Relaxed structures from a DFT study of an adlayer of (CH3)3CN on W(110)

They can include metastable forms and reference structures, such as a clean host or a free molecule. Learned potentials proposed many of the starting structures, and made any amorphous part.

A slab (C4H9NW64), relaxed in rev-vdW-DF2 with the first 32 atoms held:
78
Lattice="10.9878 0 0 -3.6626 10.3594 0 0 0 25" pbc="T T F"
W 0 0 6
W 2.747 0 6
W 5.494 0 6
W 8.241 0 6
W -0.916 2.59 6
W 1.831 2.59 6
W 4.578 2.59 6
W 7.325 2.59 6
W -1.831 5.18 6
W 0.916 5.18 6
W 3.663 5.18 6
W 6.41 5.18 6
W -2.747 7.769 6
W 0 7.769 6
W 2.747 7.769 6
W 5.494 7.769 6
W 0.916 1.295 8.243
W 3.663 1.295 8.243
W 6.41 1.295 8.243
W 9.156 1.295 8.243
W 0 3.885 8.243
W 2.747 3.885 8.243
W 5.494 3.885 8.243
W 8.241 3.885 8.243
W -0.916 6.475 8.243
W 1.831 6.475 8.243
W 4.578 6.475 8.243
W 7.325 6.475 8.243
W -1.831 9.064 8.243
W 0.916 9.064 8.243
W 3.663 9.064 8.243
W 6.41 9.064 8.243
W 5.495 0 10.49
W 8.242 0 10.492
W 1.825 2.591 10.498
W 4.575 2.592 10.489
W 7.325 2.588 10.489
W 10.072 2.575 10.47
W -1.827 5.174 10.496
W 0.912 5.181 10.505
W 3.66 5.186 10.496
W 6.411 5.181 10.486
W -2.745 7.768 10.485
W 0.008 7.767 10.496
W 2.762 7.775 10.469
W 5.497 7.768 10.49
W -3.66 10.357 10.489
W -0.916 10.358 10.486
W 9.173 1.301 12.647
W 8.237 3.884 12.643
W 3.662 9.046 12.649
W 0.917 9.067 12.644
W 0.914 1.31 12.66
W 3.661 1.288 12.657
W 6.42 1.287 12.656
W 2.815 3.835 12.669
W 0.008 3.877 12.705
W 5.499 3.889 12.656
W -0.95 6.495 12.701
W 1.838 6.473 12.703
W 4.563 6.471 12.657
W 7.335 6.468 12.654
W -1.822 9.057 12.653
W 6.415 9.061 12.658
N 0.436 5.527 13.983
H 2.085 3.964 15.437
C 0.501 5.463 15.486
H -0.437 3.492 15.61
H 2.675 5.648 15.61
H -1.587 4.856 15.694
H 1.042 7.569 15.693
H -0.713 7.258 15.757
C 1.88 4.946 15.906
C -0.587 4.513 16.002
C 0.273 6.868 16.057
H 1.927 4.808 16.997
H -0.557 4.465 17.101
H 0.317 6.84 17.156

A slab (C4H9NW64), relaxed in rev-vdW-DF2 with the first 32 atoms held:
78
Lattice="10.9878 0 0 -3.6626 10.3594 0 0 0 25" pbc="T T F"
W 0 0 6
W 2.747 0 6
W 5.494 0 6
W 8.241 0 6
W -0.916 2.59 6
W 1.831 2.59 6
W 4.578 2.59 6
W 7.325 2.59 6
W -1.831 5.18 6
W 0.916 5.18 6
W 3.663 5.18 6
W 6.41 5.18 6
W -2.747 7.769 6
W 0 7.769 6
W 2.747 7.769 6
W 5.494 7.769 6
W 0.916 1.295 8.243
W 3.663 1.295 8.243
W 6.41 1.295 8.243
W 9.156 1.295 8.243
W 0 3.885 8.243
W 2.747 3.885 8.243
W 5.494 3.885 8.243
W 8.241 3.885 8.243
W -0.916 6.475 8.243
W 1.831 6.475 8.243
W 4.578 6.475 8.243
W 7.325 6.475 8.243
W -1.831 9.064 8.243
W 0.916 9.064 8.243
W 3.663 9.064 8.243
W 6.41 9.064 8.243
W 5.495 0 10.489
W 8.242 0 10.491
W 1.824 2.591 10.497
W 4.575 2.592 10.488
W 7.325 2.588 10.489
W 10.072 2.575 10.47
W -1.827 5.174 10.496
W 0.912 5.182 10.505
W 3.659 5.186 10.497
W 6.411 5.181 10.486
W -2.745 7.768 10.485
W 0.007 7.767 10.496
W 2.762 7.775 10.469
W 5.497 7.768 10.489
W -3.66 10.357 10.489
W -0.916 10.358 10.486
W 9.173 1.302 12.647
W 8.238 3.885 12.643
W 3.662 9.046 12.648
W 0.916 9.067 12.644
W 0.914 1.311 12.66
W 3.661 1.288 12.656
W 6.42 1.287 12.655
W 2.815 3.835 12.669
W 0.007 3.879 12.704
W 5.499 3.889 12.656
W -0.949 6.497 12.7
W 1.838 6.471 12.703
W 4.563 6.47 12.659
W 7.335 6.469 12.654
W -1.823 9.057 12.653
W 6.414 9.061 12.658
N 0.429 5.53 13.986
H 1.792 3.728 15.476
C 0.493 5.48 15.49
H -0.769 3.703 15.642
H 2.667 5.289 15.581
H -1.666 5.244 15.715
H -0.395 7.459 15.745
H 1.386 7.466 15.657
C 1.769 4.743 15.912
C -0.738 4.737 16.023
C 0.513 6.911 16.04
H 1.814 4.639 17.007
H -0.708 4.698 17.122
H 0.569 6.892 17.139

A slab (C4H9NW64), relaxed in rev-vdW-DF2 with the first 32 atoms held:
78
Lattice="10.9878 0 0 -3.6626 10.3594 0 0 0 25" pbc="T T F"
W 0 0 6
W 2.747 0 6
W 5.494 0 6
W 8.241 0 6
W -0.916 2.59 6
W 1.831 2.59 6
W 4.578 2.59 6
W 7.325 2.59 6
W -1.831 5.18 6
W 0.916 5.18 6
W 3.663 5.18 6
W 6.41 5.18 6
W -2.747 7.769 6
W 0 7.769 6
W 2.747 7.769 6
W 5.494 7.769 6
W 0.916 1.295 8.243
W 3.663 1.295 8.243
W 6.41 1.295 8.243
W 9.156 1.295 8.243
W 0 3.885 8.243
W 2.747 3.885 8.243
W 5.494 3.885 8.243
W 8.241 3.885 8.243
W -0.916 6.475 8.243
W 1.831 6.475 8.243
W 4.578 6.475 8.243
W 7.325 6.475 8.243
W -1.831 9.064 8.243
W 0.916 9.064 8.243
W 3.663 9.064 8.243
W 6.41 9.064 8.243
W 2.746 -0.001 10.486
W 10.983 0.006 10.496
W -0.916 2.605 10.47
W 1.831 2.591 10.489
W 4.581 2.588 10.488
W 7.332 2.589 10.497
W 0.915 5.18 10.492
W 3.661 5.18 10.49
W 6.41 5.181 10.486
W 9.154 5.182 10.489
W -0.003 7.771 10.49
W 2.732 7.764 10.469
W 5.486 7.772 10.496
W 8.239 7.771 10.485
W 1.835 10.353 10.496
W 4.582 10.358 10.505
W 0.919 1.296 12.643
W -0.017 3.879 12.647
W 1.832 6.493 12.649
W 4.578 6.473 12.644
W 3.658 1.291 12.656
W 6.342 1.345 12.669
W 9.149 1.302 12.704
W 2.736 3.892 12.656
W 5.495 3.892 12.657
W 8.242 3.87 12.661
W -0.921 6.478 12.658
W 7.317 6.482 12.653
W 6.444 9.044 12.7
W -1.841 9.07 12.654
W 0.931 9.069 12.658
W 3.656 9.067 12.703
N 5.059 10.011 13.984
H 7.145 1.284 15.442
C 4.996 10.073 15.487
H 9.686 1.638 15.618
H 2.815 9.988 15.606
H 10.771 0.223 15.698
H 4.359 7.993 15.684
H 6.126 8.224 15.755
C 7.303 0.292 15.907
C 9.788 0.611 16.006
C 5.157 8.657 16.053
H 7.26 0.426 16.999
H 9.759 0.656 17.106
H 5.11 8.683 17.153

A slab (C8H18N2W64), relaxed in rev-vdW-DF2 with the first 32 atoms held:
92
Lattice="10.9878 0 0 -3.6626 10.3594 0 0 0 25" pbc="T T F"
W 0 0 6
W 2.747 0 6
W 5.494 0 6
W 8.241 0 6
W -0.916 2.59 6
W 1.831 2.59 6
W 4.578 2.59 6
W 7.325 2.59 6
W -1.831 5.18 6
W 0.916 5.18 6
W 3.663 5.18 6
W 6.41 5.18 6
W -2.747 7.769 6
W 0 7.769 6
W 2.747 7.769 6
W 5.494 7.769 6
W 0.916 1.295 8.243
W 3.663 1.295 8.243
W 6.41 1.295 8.243
W 9.156 1.295 8.243
W 0 3.885 8.243
W 2.747 3.885 8.243
W 5.494 3.885 8.243
W 8.241 3.885 8.243
W -0.916 6.475 8.243
W 1.831 6.475 8.243
W 4.578 6.475 8.243
W 7.325 6.475 8.243
W -1.831 9.064 8.243
W 0.916 9.064 8.243
W 3.663 9.064 8.243
W 6.41 9.064 8.243
W 0.002 0.013 10.471
W 2.746 0 10.486
W 1.823 2.592 10.5
W 4.574 2.592 10.489
W 7.326 2.59 10.486
W 10.07 2.577 10.471
W -1.828 5.177 10.493
W 0.909 5.183 10.504
W 3.645 5.182 10.477
W 6.403 5.185 10.492
W 0.007 7.764 10.492
W 2.764 7.767 10.477
W 5.501 7.767 10.504
W 8.237 7.773 10.493
W 1.835 10.357 10.489
W 4.587 10.357 10.5
W 5.5 3.886 12.645
W 8.228 3.891 12.635
W -1.819 9.059 12.635
W 0.91 9.063 12.645
W 0.898 1.301 12.652
W 3.653 1.293 12.657
W 6.419 1.297 12.657
W 9.175 1.289 12.652
W 0.002 3.878 12.708
W 2.813 3.851 12.655
W 7.36 6.449 12.699
W -0.951 6.501 12.698
W 1.843 6.472 12.704
W 4.566 6.477 12.704
W 3.596 9.098 12.655
W 6.407 9.072 12.707
N 0.427 5.53 13.991
N 5.981 7.421 13.99
H 1.832 3.764 15.503
C 0.483 5.479 15.493
C 5.923 7.474 15.493
H 4.56 9.178 15.495
H -0.718 3.659 15.647
H 2.658 5.348 15.589
H 3.747 7.587 15.59
H 7.11 9.303 15.646
H -1.666 5.167 15.699
H 5.118 5.451 15.666
H 6.892 5.534 15.746
H -0.474 7.425 15.743
H 1.301 7.497 15.663
H 8.07 7.802 15.699
C 1.777 4.782 15.929
C 4.624 8.162 15.926
C -0.725 4.696 16.023
C 5.964 6.045 16.048
C 0.451 6.909 16.046
C 7.125 8.266 16.022
H 1.821 4.695 17.026
H 4.58 8.255 17.022
H -0.705 4.666 17.123
H 5.913 6.063 17.148
H 0.502 6.892 17.146
H 7.104 8.296 17.122

A slab (C8H18N2W64), relaxed in rev-vdW-DF2 with the first 32 atoms held:
92
Lattice="10.9878 0 0 -3.6626 10.3594 0 0 0 25" pbc="T T F"
W 0 0 6
W 2.747 0 6
W 5.494 0 6
W 8.241 0 6
W -0.916 2.59 6
W 1.831 2.59 6
W 4.578 2.59 6
W 7.325 2.59 6
W -1.831 5.18 6
W 0.916 5.18 6
W 3.663 5.18 6
W 6.41 5.18 6
W -2.747 7.769 6
W 0 7.769 6
W 2.747 7.769 6
W 5.494 7.769 6
W 0.916 1.295 8.243
W 3.663 1.295 8.243
W 6.41 1.295 8.243
W 9.156 1.295 8.243
W 0 3.885 8.243
W 2.747 3.885 8.243
W 5.494 3.885 8.243
W 8.241 3.885 8.243
W -0.916 6.475 8.243
W 1.831 6.475 8.243
W 4.578 6.475 8.243
W 7.325 6.475 8.243
W -1.831 9.064 8.243
W 0.916 9.064 8.243
W 3.663 9.064 8.243
W 6.41 9.064 8.243
W 0.002 0.013 10.471
W 2.746 0 10.486
W 1.823 2.592 10.5
W 4.574 2.592 10.489
W 7.326 2.59 10.485
W 10.07 2.577 10.471
W -1.827 5.176 10.493
W 0.909 5.182 10.504
W 3.646 5.182 10.477
W 6.403 5.185 10.492
W 0.007 7.764 10.492
W 2.764 7.768 10.477
W 5.501 7.767 10.504
W 8.237 7.772 10.493
W 1.835 10.357 10.489
W 4.587 10.357 10.5
W 5.5 3.886 12.645
W 8.229 3.89 12.635
W -1.819 9.058 12.635
W 0.91 9.063 12.645
W 0.898 1.3 12.652
W 3.653 1.293 12.657
W 6.419 1.297 12.657
W 9.175 1.288 12.652
W 0.003 3.877 12.707
W 2.814 3.851 12.654
W 7.361 6.448 12.698
W -0.95 6.5 12.699
W 1.844 6.472 12.704
W 4.566 6.478 12.704
W 3.596 9.098 12.654
W 6.407 9.071 12.708
N 0.43 5.528 13.99
N 5.985 7.42 13.992
H 1.866 3.779 15.487
C 0.489 5.472 15.492
C 5.929 7.468 15.494
H 4.655 9.239 15.519
H -0.685 3.635 15.643
H 2.665 5.377 15.59
H 3.761 7.691 15.576
H -1.656 5.128 15.699
H 5.035 5.482 15.655
H 6.811 5.486 15.743
H -0.489 7.408 15.746
H 1.285 7.498 15.671
H 8.088 7.691 15.704
H 7.204 9.237 15.652
C 1.793 4.793 15.923
C 4.663 8.214 15.931
C -0.707 4.671 16.021
C 5.905 6.037 16.043
C 0.44 6.9 16.05
C 7.167 8.201 16.027
H 1.838 4.696 17.019
H 4.614 8.286 17.028
H -0.685 4.639 17.121
H 5.849 6.052 17.142
H 0.489 6.88 17.149
H 7.146 8.229 17.127

A slab (C8H18N2W64), relaxed in rev-vdW-DF2 with the first 32 atoms held:
92
Lattice="10.9878 0 0 -3.6626 10.3594 0 0 0 25" pbc="T T F"
W 0 0 6
W 2.747 0 6
W 5.494 0 6
W 8.241 0 6
W -0.916 2.59 6
W 1.831 2.59 6
W 4.578 2.59 6
W 7.325 2.59 6
W -1.831 5.18 6
W 0.916 5.18 6
W 3.663 5.18 6
W 6.41 5.18 6
W -2.747 7.769 6
W 0 7.769 6
W 2.747 7.769 6
W 5.494 7.769 6
W 0.916 1.295 8.243
W 3.663 1.295 8.243
W 6.41 1.295 8.243
W 9.156 1.295 8.243
W 0 3.885 8.243
W 2.747 3.885 8.243
W 5.494 3.885 8.243
W 8.241 3.885 8.243
W -0.916 6.475 8.243
W 1.831 6.475 8.243
W 4.578 6.475 8.243
W 7.325 6.475 8.243
W -1.831 9.064 8.243
W 0.916 9.064 8.243
W 3.663 9.064 8.243
W 6.41 9.064 8.243
W 8.233 0.016 10.477
W 10.984 0.003 10.489
W 1.831 2.591 10.486
W 4.585 2.585 10.492
W 7.32 2.595 10.504
W 10.067 2.597 10.5
W -1.82 5.186 10.471
W 0.904 5.173 10.471
W 3.658 5.182 10.492
W 6.414 5.177 10.492
W -2.747 7.769 10.486
W 0.005 7.762 10.5
W 2.752 7.764 10.504
W 5.487 7.774 10.492
W 1.839 10.344 10.477
W -0.912 10.357 10.489
W 3.661 1.301 12.645
W 2.756 3.875 12.635
W 7.316 6.484 12.635
W 6.41 9.058 12.645
W 9.21 1.243 12.654
W 0.914 1.305 12.657
W 6.417 1.284 12.705
W -0.012 3.9 12.652
W 5.457 3.909 12.697
W 8.248 3.884 12.708
W -0.904 6.46 12.652
W 1.824 6.475 12.707
W 4.615 6.451 12.698
W -1.83 9.055 12.657
W 0.862 9.116 12.654
W 3.656 9.075 12.705
N 6.83 2.936 13.991
N 3.24 7.424 13.991
H 8.976 2.249 15.513
C 6.894 2.902 15.494
C 3.174 7.46 15.493
H 1.087 8.098 15.508
H 7.786 0.915 15.587
H 2.267 9.441 15.584
H 5.297 1.421 15.66
H 4.734 3.105 15.739
H 8.169 4.67 15.651
H 6.423 5.022 15.698
H 3.66 5.343 15.7
H 1.911 5.682 15.65
H 5.336 7.272 15.742
H 4.761 8.952 15.661
C 8.003 1.939 15.932
C 2.058 8.416 15.929
C 5.544 2.425 16.044
C 7.196 4.309 16.024
C 2.881 6.051 16.025
C 4.52 7.947 16.045
H 8.092 1.923 17.029
H 1.965 8.431 17.026
H 5.575 2.382 17.143
H 7.227 4.301 17.124
H 2.848 6.06 17.125
H 4.487 7.989 17.144

A slab (C8H18N2W64), relaxed in rev-vdW-DF2 with the first 32 atoms held:
92
Lattice="10.9878 0 0 -3.6626 10.3594 0 0 0 25" pbc="T T F"
W 0 0 6
W 2.747 0 6
W 5.494 0 6
W 8.241 0 6
W -0.916 2.59 6
W 1.831 2.59 6
W 4.578 2.59 6
W 7.325 2.59 6
W -1.831 5.18 6
W 0.916 5.18 6
W 3.663 5.18 6
W 6.41 5.18 6
W -2.747 7.769 6
W 0 7.769 6
W 2.747 7.769 6
W 5.494 7.769 6
W 0.916 1.295 8.243
W 3.663 1.295 8.243
W 6.41 1.295 8.243
W 9.156 1.295 8.243
W 0 3.885 8.243
W 2.747 3.885 8.243
W 5.494 3.885 8.243
W 8.241 3.885 8.243
W -0.916 6.475 8.243
W 1.831 6.475 8.243
W 4.578 6.475 8.243
W 7.325 6.475 8.243
W -1.831 9.064 8.243
W 0.916 9.064 8.243
W 3.663 9.064 8.243
W 6.41 9.064 8.243
W 10.984 0.003 10.493
W -0.913 2.603 10.471
W 1.831 2.59 10.486
W 4.582 2.587 10.489
W 7.334 2.588 10.5
W 0.907 5.182 10.5
W 3.659 5.182 10.489
W 6.41 5.18 10.486
W 9.154 5.167 10.471
W -2.743 7.767 10.493
W -0.007 7.772 10.504
W 2.73 7.772 10.477
W 5.487 7.775 10.492
W -0.909 10.354 10.492
W 1.849 10.357 10.477
W 4.585 10.357 10.504
W 0.928 1.289 12.635
W 3.657 1.293 12.645
W 4.584 6.476 12.645
W 7.313 6.48 12.635
W 6.343 1.328 12.655
W 9.154 1.302 12.707
W -0.018 3.89 12.652
W 2.737 3.883 12.657
W 5.504 3.887 12.657
W 8.259 3.879 12.652
W 1.898 6.441 12.655
W -0.913 6.467 12.707
W 6.445 9.039 12.699
W -1.866 9.09 12.699
W 0.928 9.062 12.704
W 3.65 9.067 12.704
N -0.487 8.118 13.99
N 5.066 10.01 13.991
H 7.329 1.424 15.499
H 0.94 6.363 15.489
C -0.428 8.063 15.492
C 5.01 10.063 15.493
H 9.88 1.52 15.645
H -1.611 6.231 15.643
H 1.748 7.956 15.589
H 2.835 10.201 15.588
H 10.823 0.009 15.698
H -2.574 7.73 15.7
H 4.185 8.048 15.665
H 5.96 8.114 15.746
H -1.401 10 15.749
H 0.373 10.088 15.668
C 7.381 0.406 15.927
C 0.873 7.377 15.924
C 9.883 0.483 16.022
C -1.628 7.267 16.021
C 5.037 8.634 16.048
C -0.472 9.491 16.05
H 7.336 0.495 17.023
H 0.918 7.281 17.02
H 9.863 0.514 17.122
H -1.606 7.235 17.121
H 4.985 8.652 17.147
H -0.42 9.471 17.15

A slab (C12H27N3W64), relaxed in rev-vdW-DF2 with the first 32 atoms held:
106
Lattice="10.9878 0 0 -3.6626 10.3594 0 0 0 25" pbc="T T F"
W 0 0 6
W 2.747 0 6
W 5.494 0 6
W 8.241 0 6
W -0.916 2.59 6
W 1.831 2.59 6
W 4.578 2.59 6
W 7.325 2.59 6
W -1.831 5.18 6
W 0.916 5.18 6
W 3.663 5.18 6
W 6.41 5.18 6
W -2.747 7.769 6
W 0 7.769 6
W 2.747 7.769 6
W 5.494 7.769 6
W 0.916 1.295 8.243
W 3.663 1.295 8.243
W 6.41 1.295 8.243
W 9.156 1.295 8.243
W 0 3.885 8.243
W 2.747 3.885 8.243
W 5.494 3.885 8.243
W 8.241 3.885 8.243
W -0.916 6.475 8.243
W 1.831 6.475 8.243
W 4.578 6.475 8.243
W 7.325 6.475 8.243
W -1.831 9.064 8.243
W 0.916 9.064 8.243
W 3.663 9.064 8.243
W 6.41 9.064 8.243
W 10.976 0.006 10.491
W -0.912 2.609 10.463
W 1.817 2.591 10.467
W 4.578 2.586 10.492
W 7.339 2.587 10.488
W 0.907 5.175 10.501
W 3.664 5.177 10.511
W 6.405 5.188 10.493
W 9.157 5.172 10.471
W -0.006 7.773 10.508
W 2.74 7.768 10.482
W 5.476 7.786 10.488
W 8.236 7.77 10.496
W -0.91 10.358 10.491
W 1.853 10.35 10.478
W 4.583 10.357 10.5
W 0.923 1.322 12.621
W 3.661 1.283 12.62
W 8.264 3.892 12.639
W 1.832 6.484 12.642
W 7.309 6.484 12.624
W 6.351 1.318 12.652
W 9.161 1.319 12.687
W 5.554 3.842 12.678
W 0.003 3.906 12.656
W 2.742 3.895 12.713
W -0.922 6.491 12.727
W 4.568 6.451 12.73
W 3.639 9.03 12.72
W 6.413 9.044 12.697
W -1.897 9.115 12.683
W 0.91 9.058 12.72
N 4.229 4.706 14.013
N -0.58 8.186 14.012
N 4.998 10.073 13.981
H 7.145 1.474 15.346
H 9.683 1.763 15.539
H 4.934 2.513 15.528
C 4.274 4.599 15.513
C -0.623 8.227 15.514
C 4.939 10.221 15.478
H 3.164 2.718 15.584
H 6.452 4.519 15.64
H -2.794 8.071 15.601
H -1.456 10.247 15.61
H 0.322 10.193 15.627
H 2.76 10.21 15.593
H 10.726 0.323 15.666
H 5.786 6.166 15.679
H 0.568 6.435 15.716
H 3.155 6.441 15.748
H -1.953 6.503 15.688
H 1.518 7.946 15.714
H 2.16 4.964 15.783
H 4.245 8.184 15.757
C 7.266 0.504 15.867
C 4.123 3.132 15.941
H 6.011 8.369 15.862
C 9.755 0.747 15.965
C 5.62 5.133 16.021
C -1.91 7.558 16.01
C -0.588 9.685 15.991
C 3.119 5.401 16.102
C 0.585 7.478 16.066
C 5.051 8.839 16.121
H 7.223 0.698 16.95
H 4.147 3.06 17.04
H 9.729 0.832 17.063
H 5.643 5.116 17.122
H -1.956 7.592 17.11
H -0.596 9.723 17.091
H 3.158 5.402 17.202
H 0.582 7.48 17.167
H 4.979 8.914 17.217

A slab (C12H27N3W64), relaxed in rev-vdW-DF2 with the first 32 atoms held:
106
Lattice="10.9878 0 0 -3.6626 10.3594 0 0 0 25" pbc="T T F"
W 0 0 6
W 2.747 0 6
W 5.494 0 6
W 8.241 0 6
W -0.916 2.59 6
W 1.831 2.59 6
W 4.578 2.59 6
W 7.325 2.59 6
W -1.831 5.18 6
W 0.916 5.18 6
W 3.663 5.18 6
W 6.41 5.18 6
W -2.747 7.769 6
W 0 7.769 6
W 2.747 7.769 6
W 5.494 7.769 6
W 0.916 1.295 8.243
W 3.663 1.295 8.243
W 6.41 1.295 8.243
W 9.156 1.295 8.243
W 0 3.885 8.243
W 2.747 3.885 8.243
W 5.494 3.885 8.243
W 8.241 3.885 8.243
W -0.916 6.475 8.243
W 1.831 6.475 8.243
W 4.578 6.475 8.243
W 7.325 6.475 8.243
W -1.831 9.064 8.243
W 0.916 9.064 8.243
W 3.663 9.064 8.243
W 6.41 9.064 8.243
W 2.756 -0.001 10.493
W 8.236 0.004 10.501
W 10.98 0.012 10.487
W -0.899 2.6 10.463
W 1.823 2.587 10.471
W 4.58 2.586 10.496
W 7.335 2.581 10.491
W -1.826 5.167 10.467
W 0.913 5.17 10.501
W 3.668 5.175 10.508
W 6.406 5.184 10.491
W -0.003 7.77 10.511
W 2.748 7.763 10.482
W 5.478 7.787 10.478
W 8.237 7.768 10.492
W 1.852 10.348 10.488
W 0.914 1.319 12.639
W 3.676 1.283 12.624
W 8.263 3.901 12.621
W 1.84 6.478 12.642
W 7.314 6.469 12.62
W 6.388 1.291 12.697
W 9.176 1.307 12.687
W 5.563 3.84 12.683
W 0.019 3.895 12.656
W 2.764 3.884 12.727
W -0.904 6.473 12.714
W 4.574 6.468 12.721
W 0.896 9.047 12.73
W 3.638 9.031 12.72
W 6.45 9.017 12.651
W -1.892 9.107 12.677
N 7.829 0.303 13.981
N 4.247 4.772 14.011
N -0.637 8.146 14.014
H 6.344 9.859 15.355
C 7.985 0.297 15.479
H 9.387 1.977 15.544
C 4.297 4.745 15.513
H 8.044 8.085 15.523
C -0.758 8.154 15.514
H 4.863 2.643 15.603
H 6.478 4.626 15.611
H 5.84 6.285 15.632
H -2.164 6.482 15.582
H 5.075 8.612 15.588
H -1.556 10.181 15.638
H 7.672 2.449 15.668
H 3.106 2.922 15.685
H 2.212 5.28 15.71
H 3.328 6.675 15.713
H 0.217 10.1 15.68
H 0.288 6.281 15.787
H 1.351 7.709 15.754
H 2.655 9.295 15.752
H 5.875 0.656 15.859
C -2.092 7.524 15.938
C 5.391 9.629 15.869
C 8.41 1.688 15.968
C 4.087 3.309 16.009
C 5.661 5.258 15.993
C -0.702 9.6 16.021
C 3.191 5.639 16.063
C 0.381 7.331 16.105
C 2.987 10.278 16.119
H -2.171 7.524 17.037
H 5.58 9.652 16.954
H 8.496 1.691 17.066
H 4.131 3.278 17.11
H 5.698 5.26 17.094
H -0.727 9.617 17.122
H 3.19 5.636 17.164
H 0.366 7.368 17.206
H 3.08 10.234 17.215

A slab (C12H27N3W64), relaxed in rev-vdW-DF2 with the first 32 atoms held:
106
Lattice="10.9878 0 0 -3.6626 10.3594 0 0 0 25" pbc="T T F"
W 0 0 6
W 2.747 0 6
W 5.494 0 6
W 8.241 0 6
W -0.916 2.59 6
W 1.831 2.59 6
W 4.578 2.59 6
W 7.325 2.59 6
W -1.831 5.18 6
W 0.916 5.18 6
W 3.663 5.18 6
W 6.41 5.18 6
W -2.747 7.769 6
W 0 7.769 6
W 2.747 7.769 6
W 5.494 7.769 6
W 0.916 1.295 8.243
W 3.663 1.295 8.243
W 6.41 1.295 8.243
W 9.156 1.295 8.243
W 0 3.885 8.243
W 2.747 3.885 8.243
W 5.494 3.885 8.243
W 8.241 3.885 8.243
W -0.916 6.475 8.243
W 1.831 6.475 8.243
W 4.578 6.475 8.243
W 7.325 6.475 8.243
W -1.831 9.064 8.243
W 0.916 9.064 8.243
W 3.663 9.064 8.243
W 6.41 9.064 8.243
W 0 0.008 10.471
W 5.492 0.003 10.511
W 8.249 0.005 10.501
W 1.818 2.593 10.487
W 4.578 2.594 10.492
W 7.339 2.589 10.467
W 10.068 2.571 10.463
W -1.82 5.173 10.491
W 0.911 5.183 10.501
W 3.641 5.189 10.478
W 6.404 5.182 10.491
W -2.742 7.769 10.496
W 0.017 7.753 10.488
W 2.753 7.771 10.482
W 5.5 7.766 10.508
W -0.912 10.351 10.493
W 0.893 1.288 12.639
W 5.495 3.897 12.62
W 8.233 3.858 12.621
W -1.815 9.055 12.624
W 3.662 9.055 12.642
W 3.602 1.338 12.677
W 6.415 1.284 12.714
W 9.153 1.274 12.655
W -0.005 3.862 12.687
W 2.805 3.862 12.651
W 7.391 6.424 12.683
W -0.919 6.496 12.697
W 1.855 6.509 12.72
W 4.583 6.481 12.72
W 6.416 9.049 12.727
W 0.925 9.088 12.73
N 4.927 0.475 14.014
N 0.493 5.467 13.981
N 6.073 7.354 14.011
H 1.991 3.693 15.352
C 4.88 0.585 15.514
H 4.218 2.67 15.525
H -0.55 3.43 15.542
C 0.551 5.321 15.479
C 6.115 7.315 15.513
H 2.702 0.664 15.639
H 5.988 2.467 15.583
H 2.73 5.31 15.592
H 5.178 5.346 15.63
H 6.956 5.299 15.611
H 8.286 7.483 15.602
H -1.578 4.881 15.667
H 3.973 7.587 15.713
H 7.437 9.046 15.687
H 4.916 9.103 15.711
H -0.294 9.377 15.68
H 6.994 0.222 15.787
H 1.263 7.352 15.753
H 2.338 9.104 15.753
C 5.03 2.053 15.939
C 1.88 4.666 15.869
H -0.505 7.182 15.86
C 3.535 0.051 16.021
C -0.612 4.447 15.966
C 6.086 5.858 15.992
C 7.399 7.992 16.01
C 0.452 6.705 16.119
C 4.904 8.06 16.063
C 2.373 10.144 16.105
H 5.004 2.126 17.038
H 1.922 4.476 16.953
H 3.51 0.069 17.122
H -0.586 4.365 17.065
H 6.095 5.822 17.093
H 7.443 7.959 17.11
H 0.524 6.631 17.216
H 4.906 8.061 17.165
H 2.332 10.145 17.205

A slab (C12H27N3W64), relaxed in rev-vdW-DF2 with the first 32 atoms held:
106
Lattice="10.9878 0 0 -3.6626 10.3594 0 0 0 25" pbc="T T F"
W 0 0 6
W 2.747 0 6
W 5.494 0 6
W 8.241 0 6
W -0.916 2.59 6
W 1.831 2.59 6
W 4.578 2.59 6
W 7.325 2.59 6
W -1.831 5.18 6
W 0.916 5.18 6
W 3.663 5.18 6
W 6.41 5.18 6
W -2.747 7.769 6
W 0 7.769 6
W 2.747 7.769 6
W 5.494 7.769 6
W 0.916 1.295 8.243
W 3.663 1.295 8.243
W 6.41 1.295 8.243
W 9.156 1.295 8.243
W 0 3.885 8.243
W 2.747 3.885 8.243
W 5.494 3.885 8.243
W 8.241 3.885 8.243
W -0.916 6.475 8.243
W 1.831 6.475 8.243
W 4.578 6.475 8.243
W 7.325 6.475 8.243
W -1.831 9.064 8.243
W 0.916 9.064 8.243
W 3.663 9.064 8.243
W 6.41 9.064 8.243
W 2.747 0.004 10.492
W 10.974 0.003 10.488
W 1.81 2.599 10.478
W 4.573 2.592 10.491
W 7.337 2.584 10.491
W 10.067 2.593 10.501
W -1.814 5.163 10.488
W 0.922 5.181 10.482
W 3.669 5.176 10.508
W 6.414 5.179 10.496
W -2.743 7.761 10.493
W -0.002 7.773 10.511
W 2.755 7.775 10.501
W 5.494 7.778 10.471
W 4.574 10.34 10.463
W 1.845 10.358 10.467
W 3.664 1.307 12.621
W 6.402 1.268 12.621
W 1.831 6.465 12.641
W 7.342 6.465 12.624
W 6.387 9.058 12.639
W 0.975 1.271 12.652
W 9.152 1.272 12.687
W 5.559 3.834 12.683
W 0.024 3.919 12.72
W 2.752 3.891 12.72
W 8.238 3.905 12.697
W -0.906 6.498 12.73
W 4.585 6.459 12.727
W 3.66 9.043 12.656
W -1.891 9.108 12.677
W 0.921 9.053 12.714
N 9.65 2.877 13.982
N 4.241 4.764 14.011
N -0.567 8.243 14.014
H 0.182 1.119 15.347
H 2.385 0.076 15.526
H 8.628 0.827 15.538
C 9.709 2.729 15.479
C 4.283 4.723 15.513
C -0.614 8.352 15.514
H 0.9 2.744 15.597
H 5.118 2.704 15.61
H 3.34 2.757 15.629
H 6.454 4.882 15.603
H -2.791 8.427 15.639
H 0.493 10.235 15.585
H 7.584 2.267 15.666
H 2.142 5.001 15.712
H 5.612 6.449 15.687
H 3.09 6.514 15.715
H -2.122 6.782 15.68
H -0.588 4.768 15.758
H 0.508 6.511 15.753
H 1.501 7.989 15.785
C 0.058 2.089 15.869
H 8.634 4.58 15.863
C -0.465 9.819 15.94
C 8.555 1.842 15.965
C 4.25 3.265 15.991
C 5.569 5.395 16.011
C -1.958 7.815 16.021
C -1.393 4.111 16.122
C 3.074 5.471 16.064
C 0.543 7.552 16.104
H 0.1 1.894 16.953
H -0.492 9.892 17.04
H 8.581 1.757 17.063
H 4.258 3.228 17.092
H 5.614 5.362 17.111
H -1.982 7.833 17.122
H -1.321 4.036 17.219
H 3.076 5.468 17.166
H 0.503 7.554 17.204
